Relaxed crystal structures

Bi2OS2 (C2/m), relaxed in r2SCAN+D4:
{"group": "C2/m", "cell": {"a": 11.026, "b": 4.118, "c": 10.575, "beta": 101.74}, "sites": [["Bi", "4i", 0.1135, 0, 0.3835], ["Bi", "4i", 0.1977, 0, 0.8639], ["O", "4i", 0.244, 0, 0.0703], ["S", "4i", 0.3479, 0, 0.4104], ["S", "4i", 0.4148, 0, 0.7942]]}

Sb2OSe2 (P4/nmm), relaxed in r2SCAN+D4:
{"group": "P4/nmm", "origin": 2, "cell": {"a": 3.94, "c": 14.24}, "sites": [["Sb", "2c", 0.25, 0.25, 0.0836], ["Sb", "2c", 0.25, 0.25, 0.6378], ["O", "2a", 0.75, 0.25, 0], ["Se", "2c", 0.25, 0.25, 0.3899], ["Se", "2c", 0.25, 0.25, 0.8165]]}

Bi2OS2 (P4/nmm), relaxed in r2SCAN+D4:
{"group": "P4/nmm", "origin": 2, "cell": {"a": 3.948, "c": 13.954}, "sites": [["Bi", "2c", 0.25, 0.25, 0.0896], ["Bi", "2c", 0.25, 0.25, 0.6337], ["O", "2a", 0.75, 0.25, 0], ["S", "2c", 0.25, 0.25, 0.3922], ["S", "2c", 0.25, 0.25, 0.8128]]}

Bi2OSe2 (C2/m), relaxed in r2SCAN+D4:
{"group": "C2/m", "cell": {"a": 11.459, "b": 4.206, "c": 10.871, "beta": 102.53}, "sites": [["Bi", "4i", 0.1136, 0, 0.3805], ["Bi", "4i", 0.2014, 0, 0.8684], ["O", "4i", 0.249, 0, 0.0687], ["Se", "4i", 0.3516, 0, 0.4085], ["Se", "4i", 0.4229, 0, 0.8059]]}

Sb2OS2 (P4/nmm), relaxed in r2SCAN+D4:
{"group": "P4/nmm", "origin": 2, "cell": {"a": 3.834, "c": 13.573}, "sites": [["Sb", "2c", 0.25, 0.25, 0.0897], ["Sb", "2c", 0.25, 0.25, 0.6363], ["O", "2a", 0.75, 0.25, 0], ["S", "2c", 0.25, 0.25, 0.3833], ["S", "2c", 0.25, 0.25, 0.8134]]}

BiSbOS2 (P4/nmm), relaxed in r2SCAN+D4:
{"group": "P4/nmm", "origin": 2, "cell": {"a": 3.894, "c": 13.737}, "sites": [["Bi", "2c", 0.25, 0.25, 0.0925], ["Sb", "2c", 0.25, 0.25, 0.6338], ["O", "2a", 0.75, 0.25, 0], ["S", "2c", 0.25, 0.25, 0.384], ["S", "2c", 0.25, 0.25, 0.8082]]}
